Relaxed surfaces of Ba2Rh5B4 (Fmmm)

Miller indices refer to the conventional cell with roughly a = 5.7 Å, b = 10.2 Å, c = 11.7 Å. A slab's termination, or an adsorbate's site, needn't be the most stable one. Unless it was free, the lattice is the bulk crystal's, which may come from another functional.

A (010) slab with Ba2Rh beyond the crystal's formula (B8Ba6Rh11), relaxed in r2SCAN:
25
Lattice="5.6188 0 0 2.8094 5.6467 0 0 0 26.2391" pbc="T T F"
Ba 5.619 1.667 7.772
Ba 2.809 3.98 7.772
Rh 2.809 0 8.157
B 2.809 1.423 9.644
B 5.619 4.224 9.644
Rh 1.405 2.823 10.439
Rh 4.214 2.823 10.439
Rh 1.388 0 10.564
Rh 4.23 0 10.564
B 5.619 1.437 11.324
B 2.809 4.21 11.324
Rh 0 0 13.12
Ba 2.809 1.645 13.12
Ba 5.619 4.002 13.12
B 5.619 1.437 14.915
B 2.809 4.21 14.915
Rh 1.388 0 15.675
Rh 4.23 0 15.675
Rh 1.405 2.823 15.8
Rh 4.214 2.823 15.8
B 2.809 1.423 16.595
B 5.619 4.224 16.595
Rh 2.809 0 18.082
Ba 5.619 1.667 18.467
Ba 2.809 3.98 18.467

A (010) slab with B2Ba6Rh7 beyond the crystal's formula (B14Ba12Rh22), relaxed in r2SCAN:
48
Lattice="6.307 0 0 1.3012 10.0612 0 0 0 26.2391" pbc="T T F"
Ba 1.3 0.695 7.846
Ba 2.157 4.232 7.843
Ba 5.16 5.67 7.828
Ba 5.936 9.221 7.797
Rh 4.875 2.44 8.183
Rh 2.416 7.476 8.169
B 3.612 1.874 9.713
B 6.089 3.126 9.725
B 1.173 6.812 9.664
B 3.68 8.037 9.722
Rh 1.705 2.393 10.402
Rh 6.766 5.005 10.412
Rh 5.598 7.504 10.47
Rh 1.791 8.76 10.541
Rh 4.314 9.986 10.455
Rh 5.503 1.17 10.553
Rh 4.277 3.732 10.595
Rh 3.099 6.225 10.575
B 1.13 0.579 11.222
B 4.954 5.605 11.34
B 6.197 9.359 11.319
Rh 7.344 9.945 13.006
Ba 3.505 1.838 13.132
Ba 6.606 3.192 13.107
Ba 1.137 6.724 13.052
Rh 4.068 5.147 13.233
Ba 3.969 8.368 13.187
B 5.216 5.732 14.92
B 6.458 9.487 14.899
B 2.674 4.451 15.017
Rh 5.834 1.299 15.644
Rh 4.608 3.86 15.686
Rh 3.315 6.332 15.699
Rh 2.006 8.867 15.664
Rh 3.345 0.025 15.827
Rh 2.099 2.638 15.837
Rh 0.792 5.106 15.784
Rh 5.814 7.588 15.769
B 4.022 1.904 16.514
B 6.499 3.157 16.526
B 1.425 7.054 16.517
B 3.932 8.28 16.575
Rh 5.236 2.591 18.056
Rh 2.69 7.616 18.07
Ba 1.647 0.799 18.396
Ba 2.504 4.336 18.393
Ba 5.476 5.871 18.442
Ba 6.252 9.422 18.411

A (010) slab with Ba2Rh2 beyond the crystal's formula (B16Ba10Rh22), relaxed in r2SCAN:
48
Lattice="5.6188 0 0 0 11.2934 0 0 0 26.2391" pbc="T T F"
Ba 0 1.875 7.725
Ba 0 9.413 7.723
Ba 2.809 5.64 7.785
Rh 2.809 -0.001 8.152
Rh 0 5.647 8.283
B 2.809 1.426 9.614
B 2.809 9.867 9.615
B 0 4.23 9.76
B 0 7.064 9.761
Rh 1.417 2.825 10.416
Rh 4.202 2.825 10.416
Rh 1.417 8.468 10.417
Rh 4.202 8.468 10.417
Rh 1.38 0 10.517
Rh 4.239 0 10.517
Rh 1.422 5.647 10.646
Rh 4.197 5.647 10.646
B 0 1.444 11.298
B 2.809 4.178 11.344
B 2.809 7.115 11.345
B 0 9.849 11.298
Rh 0 0 13.12
Ba 2.809 1.629 13.12
Ba 0 3.976 13.119
Rh 2.809 5.647 13.12
Ba 0 7.317 13.12
Ba 2.809 9.664 13.12
B 0 1.445 14.941
B 2.809 4.179 14.894
B 2.809 7.115 14.895
B 0 9.849 14.941
Rh 1.422 5.647 15.593
Rh 4.197 5.647 15.593
Rh 1.38 0 15.722
Rh 4.239 0 15.722
Rh 1.417 2.825 15.822
Rh 4.202 2.825 15.822
Rh 1.417 8.468 15.823
Rh 4.202 8.468 15.823
B 0 4.23 16.478
B 0 7.064 16.479
B 2.809 1.427 16.624
B 2.809 9.867 16.625
Rh 0 5.646 17.956
Rh 2.809 0.001 18.087
Ba 0 1.88 18.516
Ba 2.809 5.653 18.454
Ba 0 9.418 18.514

A (010) slab with B2Ba4Rh5 beyond the crystal's formula (B14Ba10Rh20), relaxed in r2SCAN:
44
Lattice="5.6188 0 0 0 11.2934 0 0 0 26.2391" pbc="T T F"
Ba 0 9.797 7.851
Ba 0 2.255 8.009
Rh 2.809 0.146 8.215
Ba 2.809 5.968 8.175
B 2.809 9.934 9.619
B 2.809 1.49 9.749
B 0 7.012 9.835
Rh 1.41 8.489 10.363
Rh 4.209 8.489 10.363
Rh 1.426 2.834 10.486
Rh 4.193 2.834 10.486
Rh 1.378 0.007 10.564
Rh 4.241 0.007 10.564
Rh 1.396 5.682 10.607
Rh 4.223 5.682 10.607
B 2.809 7.072 11.235
B 0 1.492 11.329
B 2.809 4.202 11.324
B 0 9.858 11.285
Rh 0 0 13.12
Ba 2.809 1.66 13.125
Ba 0 3.991 13.144
Rh 2.809 5.647 13.12
Ba 0 7.302 13.095
Ba 2.809 9.633 13.114
B 2.809 7.092 14.915
B 0 9.801 14.911
B 0 1.435 14.954
B 2.809 4.221 15.004
Rh 1.396 5.612 15.632
Rh 4.223 5.612 15.632
Rh 1.378 11.286 15.675
Rh 4.241 11.286 15.675
Rh 1.426 8.46 15.753
Rh 4.193 8.46 15.753
Rh 1.41 2.805 15.876
Rh 4.209 2.805 15.876
B 0 4.282 16.404
B 2.809 9.804 16.49
B 2.809 1.36 16.62
Rh 2.809 11.148 18.024
Ba 2.809 5.325 18.064
Ba 0 9.038 18.23
Ba 0 1.497 18.388

A (010) slab with Ba4Rh5 beyond the crystal's formula (B20Ba14Rh30), relaxed in r2SCAN:
64
Lattice="5.6188 0 0 0 11.2934 0 0 0 31.4586" pbc="T T F"
Ba 0 1.943 7.802
Ba 0 9.399 7.883
Ba 2.809 5.929 8.238
Rh 2.809 11.031 8.186
B 2.809 1.182 9.597
B 2.809 9.626 9.679
Rh 1.397 2.541 10.268
Rh 4.221 2.541 10.268
Rh 1.427 8.241 10.365
Rh 4.192 8.241 10.365
Rh 1.371 11.081 10.547
Rh 4.248 11.081 10.547
B 2.809 4.011 10.661
Rh 1.358 5.422 10.681
Rh 4.261 5.422 10.681
B 0 9.579 11.044
B 0 1.289 11.345
B 2.809 6.83 11.261
Ba 2.809 1.675 12.981
Ba 2.809 9.607 13.037
Ba 0 3.953 13.063
Rh 0 0.072 13.167
Ba 0 7.297 13.157
Rh 2.809 5.792 13.276
B 0 1.391 14.84
B 2.809 4.229 14.905
B 2.809 7.089 14.929
B 0 9.875 14.928
Rh 1.405 0 15.729
Rh 4.214 0 15.729
Rh 1.408 2.809 15.689
Rh 4.211 2.809 15.689
Rh 1.405 5.647 15.729
Rh 4.214 5.647 15.729
Rh 1.402 8.484 15.77
Rh 4.217 8.484 15.77
B 2.809 1.419 16.531
B 0 4.205 16.529
B 0 7.065 16.554
B 2.809 9.902 16.619
Rh 0 5.501 18.182
Ba 2.809 3.996 18.301
Rh 2.809 11.222 18.292
Ba 0 1.687 18.422
Ba 2.809 7.341 18.396
Ba 0 9.618 18.478
B 2.809 10.005 20.113
B 0 4.463 20.198
B 2.809 1.715 20.414
Rh 1.452 5.872 20.778
Rh 4.167 5.872 20.778
B 0 7.283 20.798
Rh 1.438 0.212 20.912
Rh 4.181 0.212 20.912
Rh 1.382 3.053 21.093
Rh 4.237 3.053 21.093
Rh 1.412 8.753 21.191
Rh 4.207 8.753 21.191
B 0 1.668 21.78
B 0 10.112 21.861
Ba 0 5.364 23.22
Rh 0 0.263 23.273
Ba 2.809 1.895 23.575
Ba 2.809 9.35 23.657

A (010) slab with Ba2 beyond the crystal's formula (B16Ba10Rh20), relaxed in r2SCAN:
46
Lattice="6.307 0 0 1.3012 10.0612 0 0 0 26.2391" pbc="T T F"
Ba 5.706 7.549 7.353
Ba 0.952 0.524 7.992
Ba 2.855 4.505 7.993
Rh 2.552 7.544 8.126
B 1.302 6.914 9.665
B 3.802 8.178 9.663
B 3.79 1.867 9.895
B 6.321 3.162 9.895
Rh 6.945 5.044 10.406
Rh 5.706 7.546 10.415
Rh 4.467 10.047 10.407
Rh 5.678 1.262 10.5
Rh 1.902 2.515 10.45
Rh 4.434 3.768 10.501
Rh 3.203 6.267 10.542
Rh 1.902 8.824 10.541
B 5.105 5.705 11.349
B 6.308 9.387 11.349
B 1.325 0.602 11.366
B 2.479 4.429 11.365
Ba 3.592 1.766 13.119
Ba 6.519 3.264 13.12
Rh 3.79 5.041 13.12
Ba 1.077 6.818 13.119
Ba 4.028 8.274 13.12
Rh 1.315 10.051 13.119
B 1.325 0.602 14.874
B 2.479 4.429 14.873
B 5.105 5.705 14.89
B 6.308 9.387 14.89
Rh 5.677 1.263 15.738
Rh 4.434 3.768 15.739
Rh 3.203 6.267 15.698
Rh 1.902 8.825 15.697
Rh 1.902 2.515 15.789
Rh 6.945 5.044 15.832
Rh 5.706 7.546 15.824
Rh 4.468 10.048 15.833
B 3.791 1.868 16.344
B 6.321 3.163 16.344
B 1.303 6.913 16.576
B 3.803 8.177 16.574
Rh 2.553 7.547 18.114
Ba 0.949 0.525 18.246
Ba 2.852 4.506 18.247
Ba 5.706 7.543 18.886
